Relaxed structures: Pbca PdS2(001) on R-3m NaScO2(0001)

3 cells of PdS2(001) on 10 of NaScO2(0001), with [010] along [1-100]; the film is strained by −1.7% and −4.0% in the plane and +6.1% along its normal. The learned potential PET-MAD placed the film on the substrate, for up to three pairs of terminations. DFT then relaxed up to 6 Å on each side of the interface, with the rest of the substrate held and the rest of the film rigid, and the same atoms of each slab alone.

The interface (40 Na, 80 O, 36 Pd, 72 S and 40 Sc atoms), relaxed in r2SCAN+rVV10:
268
Lattice="-4.7325 -2.7323 0 7.8875 -13.6615 0 0 0 60.48" pbc="T T F"
Na 3.101 -12.785 7.908
Na 1.524 -10.053 7.908
Na -0.054 -7.321 7.908
Na -1.631 -4.588 7.908
Na -3.209 -1.856 7.908
O 4.692 -13.686 9.21
O 3.115 -10.953 9.21
O 1.537 -8.221 9.21
O -0.04 -5.489 9.21
O -1.618 -2.756 9.21
O 1.609 -13.643 9.307
O 0.031 -10.911 9.307
O -1.546 -8.179 9.307
O -3.124 -5.447 9.307
O -4.701 -2.714 9.307
Sc 4.755 -11.827 10.272
Sc 3.178 -9.094 10.272
Sc 1.6 -6.362 10.272
Sc 0.023 -3.63 10.272
Sc -1.555 -0.897 10.272
Sc 3.14 -14.58 10.396
Sc 1.562 -11.847 10.396
Sc -0.015 -9.115 10.396
Sc -1.593 -6.383 10.396
Sc -3.17 -3.65 10.396
O 6.29 -12.763 11.433
O 4.713 -10.031 11.433
O 3.135 -7.298 11.433
O 1.558 -4.566 11.433
O -0.02 -1.834 11.433
O 3.175 -12.74 11.458
O 1.597 -10.008 11.458
O 0.02 -7.276 11.458
O -1.558 -4.544 11.458
O -3.135 -1.811 11.458
Na 4.741 -13.658 12.983
Na 3.164 -10.926 12.983
Na 6.302 -10.935 13.002
Na 1.586 -8.194 12.983
Na 4.724 -8.202 13.002
Na 0.009 -5.462 12.983
Na 3.147 -5.47 13.002
Na -1.569 -2.729 12.983
Na 1.569 -2.738 13.002
Na -0.008 -0.005 13.002
O 3.155 -14.572 14.57
O 1.578 -11.84 14.57
O 4.732 -11.84 14.57
O 0 -9.108 14.57
O 3.155 -9.108 14.57
O -1.578 -6.375 14.57
O 1.578 -6.375 14.57
O -3.155 -3.643 14.57
O 0 -3.643 14.57
O -1.578 -0.911 14.57
Sc 3.155 -12.751 15.68
Sc 6.31 -12.751 15.68
Sc 1.578 -10.018 15.68
Sc 4.732 -10.018 15.68
Sc 0 -7.286 15.68
Sc 3.155 -7.286 15.68
Sc -1.577 -4.554 15.68
Sc 1.578 -4.554 15.68
Sc -3.155 -1.821 15.68
Sc 0 -1.821 15.68
O 4.732 -13.661 16.79
O 3.155 -10.929 16.79
O 6.31 -10.929 16.79
O 1.578 -8.197 16.79
O 4.732 -8.197 16.79
O 0 -5.465 16.79
O 3.155 -5.465 16.79
O -1.578 -2.732 16.79
O 1.578 -2.732 16.79
O 0 0 16.79
Na 3.155 -14.572 18.357
Na 1.578 -11.84 18.357
Na 4.732 -11.84 18.357
Na 0 -9.108 18.357
Na 3.155 -9.108 18.357
Na -1.578 -6.375 18.357
Na 1.578 -6.375 18.357
Na -3.155 -3.643 18.357
Na 0 -3.643 18.357
Na -1.578 -0.911 18.357
O 3.155 -12.751 19.924
O 6.31 -12.751 19.924
O 1.578 -10.018 19.924
O 4.732 -10.018 19.924
O 0 -7.286 19.924
O 3.155 -7.286 19.924
O -1.577 -4.554 19.924
O 1.578 -4.554 19.924
O -3.155 -1.821 19.924
O 0 -1.821 19.924
Sc 4.732 -13.661 21.033
Sc 3.155 -10.929 21.033
Sc 6.31 -10.929 21.033
Sc 1.578 -8.197 21.033
Sc 4.732 -8.197 21.033
Sc 0 -5.465 21.033
Sc 3.155 -5.465 21.033
Sc -1.578 -2.732 21.033
Sc 1.577 -2.732 21.033
Sc 0 0 21.033
O 3.155 -14.572 22.143
O 1.578 -11.84 22.143
O 4.732 -11.84 22.143
O 0 -9.108 22.143
O 3.155 -9.108 22.143
O -1.578 -6.375 22.143
O 1.578 -6.375 22.143
O -3.155 -3.643 22.143
O 0 -3.643 22.143
O -1.578 -0.911 22.143
Na 3.141 -12.756 23.731
Na 6.32 -12.747 23.715
Na 1.566 -10.025 23.734
Na 4.743 -10.009 23.717
Na -0.011 -7.293 23.73
Na 3.168 -7.281 23.715
Na -1.591 -4.558 23.732
Na 1.588 -4.546 23.713
Na -3.166 -1.83 23.734
Na 0.011 -1.813 23.718
O 4.71 -13.676 25.271
O 1.599 -13.648 25.306
O 0.022 -10.914 25.313
O 3.132 -10.937 25.273
O -1.554 -8.185 25.304
O 1.559 -8.21 25.271
O -0.02 -5.473 25.268
O -3.134 -5.449 25.308
O -4.712 -2.72 25.313
O -1.599 -2.743 25.275
Sc 4.741 -11.833 26.335
Sc 3.164 -9.098 26.349
Sc 1.59 -6.371 26.335
Sc 0.01 -3.632 26.341
Sc -1.568 -0.907 26.35
Sc 3.127 -14.587 26.466
Sc 1.555 -11.851 26.479
Sc -0.023 -9.12 26.477
Sc -1.601 -6.388 26.464
Sc -3.178 -3.656 26.484
O 6.263 -12.771 27.422
O 4.699 -10.038 27.424
O 3.114 -7.304 27.43
O 1.546 -4.574 27.421
O -0.037 -1.843 27.432
O 3.195 -12.723 27.517
O 1.623 -9.989 27.535
O 0.045 -7.26 27.512
O -1.532 -4.529 27.523
O -3.111 -1.798 27.528
Na 4.747 -13.634 28.823
Na 3.246 -10.892 28.84
Na 0.062 -5.434 28.803
Na 1.614 -8.151 28.868
Na -1.502 -2.711 28.884
S 3.295 -8.548 31.229
S -0.91 -6.763 31.201
S 0.647 -3.958 31.196
S 5.939 -13.086 31.296
S 1.731 -11.314 31.269
S -3.511 -2.206 31.259
Pd 0.157 -9.765 31.932
Pd 1.19 -6.106 31.913
Pd -2.463 -5.213 31.917
Pd 2.81 -14.315 31.973
Pd 3.832 -10.664 32.001
Pd -1.422 -1.557 32.018
S -1.425 -8.214 32.595
S 1.75 -8.241 32.606
S -4.021 -3.671 32.65
S -0.857 -3.718 32.629
S 1.227 -12.772 32.658
S 4.4 -12.802 32.677
S 2.609 -15.011 35.181
S -0.021 -10.453 35.176
S 3.15 -10.48 35.182
S -2.649 -5.902 35.178
S 0.523 -5.928 35.179
S -2.108 -1.374 35.183
Pd 5.233 -12.904 35.87
Pd 1.551 -11.994 35.868
Pd 2.604 -8.349 35.87
Pd -1.077 -7.439 35.87
Pd -0.024 -3.797 35.87
Pd -3.707 -2.886 35.871
S 3.123 -13.531 36.555
S 4.686 -10.775 36.562
S 0.494 -8.978 36.555
S 2.056 -6.221 36.562
S -2.135 -4.424 36.555
S -0.573 -1.667 36.562
S 6.002 -13.05 39.178
S 1.812 -11.254 39.179
S 3.373 -8.496 39.178
S -0.817 -6.7 39.179
S 0.744 -3.942 39.178
S -3.446 -2.146 39.179
Pd 2.872 -14.269 39.864
Pd 3.921 -10.627 39.868
Pd 0.243 -9.715 39.864
Pd 1.291 -6.074 39.868
Pd -2.386 -5.161 39.864
Pd -1.338 -1.52 39.868
S 4.472 -12.756 40.556
S 1.3 -12.732 40.553
S -1.329 -8.179 40.553
S 1.843 -8.202 40.556
S -3.959 -3.625 40.553
S -0.786 -3.648 40.556
S 2.61 -15.012 43.186
S -0.02 -10.458 43.186
S 3.156 -10.481 43.185
S -2.649 -5.904 43.186
S 0.527 -5.928 43.185
S -2.102 -1.374 43.185
Pd 5.235 -12.905 43.874
Pd 1.554 -11.99 43.877
Pd 2.605 -8.351 43.874
Pd -1.075 -7.436 43.877
Pd -0.024 -3.797 43.874
Pd -3.704 -2.882 43.877
S 3.123 -13.531 44.557
S 4.686 -10.775 44.564
S 0.494 -8.978 44.557
S 2.056 -6.221 44.564
S -2.135 -4.424 44.557
S -0.573 -1.667 44.564
S 6.002 -13.05 47.18
S 1.812 -11.254 47.181
S 3.373 -8.496 47.18
S -0.817 -6.7 47.181
S 0.744 -3.942 47.18
S -3.446 -2.146 47.181
Pd 2.872 -14.269 47.867
Pd 3.921 -10.627 47.87
Pd 0.243 -9.715 47.867
Pd 1.291 -6.074 47.87
Pd -2.386 -5.161 47.867
Pd -1.338 -1.52 47.87
S 4.47 -12.755 48.551
S 1.301 -12.73 48.552
S -1.328 -8.176 48.552
S 1.841 -8.201 48.551
S -3.957 -3.622 48.552
S -0.789 -3.647 48.551
S 2.629 -15.005 51.179
S 0 -10.451 51.179
S 3.169 -10.478 51.179
S -2.629 -5.897 51.179
S 0.54 -5.924 51.179
S -2.089 -1.37 51.179
Pd 5.248 -12.899 51.85
Pd 2.619 -8.345 51.85
Pd -0.01 -3.791 51.85
Pd 1.57 -11.995 51.852
Pd -1.059 -7.441 51.852
Pd -3.688 -2.887 51.852
S 3.142 -13.532 52.556
S 4.702 -10.769 52.557
S 0.513 -8.979 52.556
S 2.072 -6.215 52.557
S -2.116 -4.425 52.556
S -0.557 -1.661 52.557

The strained slab of Pbca PdS2(001) alone (36 Pd and 72 S atoms), relaxed in r2SCAN+rVV10:
108
Lattice="-4.7325 -2.7323 0 7.8875 -13.6615 0 0 0 34.56" pbc="T T F"
S 6.018 -13.04 6.602
S 1.829 -11.25 6.603
S 3.389 -8.487 6.603
S -0.801 -6.697 6.598
S 0.76 -3.933 6.598
S -3.429 -2.142 6.601
Pd 2.885 -14.275 7.323
Pd 3.927 -10.614 7.323
Pd 0.256 -9.721 7.323
Pd 1.297 -6.06 7.318
Pd -2.373 -5.167 7.319
Pd -1.331 -1.506 7.321
S 4.484 -12.753 7.992
S 1.311 -12.723 7.992
S -1.319 -8.168 7.989
S 1.854 -8.198 7.99
S -3.947 -3.615 7.99
S -0.774 -3.646 7.988
S 2.615 -15.001 10.589
S 3.158 -10.475 10.592
S -0.014 -10.447 10.589
S -2.643 -5.894 10.589
S 0.529 -5.922 10.592
S -2.1 -1.368 10.592
Pd 5.239 -12.897 11.28
Pd 1.557 -11.987 11.281
Pd 2.61 -8.343 11.28
Pd -1.072 -7.433 11.281
Pd -0.019 -3.789 11.28
Pd -3.701 -2.879 11.281
S 3.13 -13.524 11.968
S 4.692 -10.768 11.975
S 0.501 -8.971 11.968
S 2.063 -6.214 11.975
S -2.128 -4.417 11.968
S -0.566 -1.66 11.975
S 6.009 -13.043 14.591
S 1.819 -11.247 14.592
S 3.38 -8.489 14.591
S -0.81 -6.693 14.592
S 0.75 -3.935 14.591
S -3.439 -2.139 14.592
Pd 2.879 -14.262 15.277
Pd 3.927 -10.62 15.281
Pd 0.25 -9.708 15.277
Pd 1.298 -6.066 15.281
Pd -2.38 -5.154 15.277
Pd -1.331 -1.512 15.281
S 1.306 -12.725 15.966
S 4.479 -12.749 15.969
S -1.323 -8.171 15.966
S 1.85 -8.195 15.969
S -3.952 -3.618 15.966
S -0.779 -3.641 15.969
S 2.616 -15.005 18.599
S -0.013 -10.451 18.599
S 3.163 -10.474 18.598
S -2.642 -5.897 18.599
S 0.533 -5.92 18.598
S -2.096 -1.367 18.598
Pd 5.241 -12.898 19.287
Pd 1.561 -11.983 19.29
Pd 2.612 -8.344 19.287
Pd -1.069 -7.429 19.29
Pd -0.017 -3.79 19.287
Pd -3.698 -2.875 19.29
S 3.13 -13.524 19.97
S 4.692 -10.768 19.977
S 0.501 -8.971 19.97
S 2.063 -6.214 19.977
S -2.128 -4.417 19.97
S -0.566 -1.66 19.977
S 6.009 -13.043 22.593
S 1.819 -11.247 22.594
S 3.38 -8.489 22.593
S -0.81 -6.693 22.594
S 0.75 -3.935 22.593
S -3.439 -2.139 22.594
Pd 2.879 -14.262 23.28
Pd 3.927 -10.62 23.283
Pd 0.25 -9.708 23.28
Pd 1.298 -6.066 23.283
Pd -2.38 -5.154 23.28
Pd -1.331 -1.512 23.283
S 1.308 -12.723 23.965
S 4.476 -12.748 23.964
S -1.321 -8.169 23.965
S 1.847 -8.194 23.964
S -3.951 -3.615 23.965
S -0.782 -3.64 23.964
S 2.636 -14.998 26.592
S 3.176 -10.47 26.592
S 0.006 -10.444 26.592
S -2.623 -5.89 26.592
S 0.547 -5.917 26.592
S -2.083 -1.363 26.592
Pd 5.255 -12.892 27.263
Pd 1.577 -11.988 27.265
Pd 2.625 -8.338 27.263
Pd -1.052 -7.434 27.265
Pd -0.004 -3.784 27.263
Pd -3.682 -2.88 27.265
S 3.149 -13.525 27.969
S 4.708 -10.761 27.97
S 0.52 -8.971 27.969
S 2.079 -6.208 27.97
S -2.109 -4.418 27.969
S -0.55 -1.654 27.97
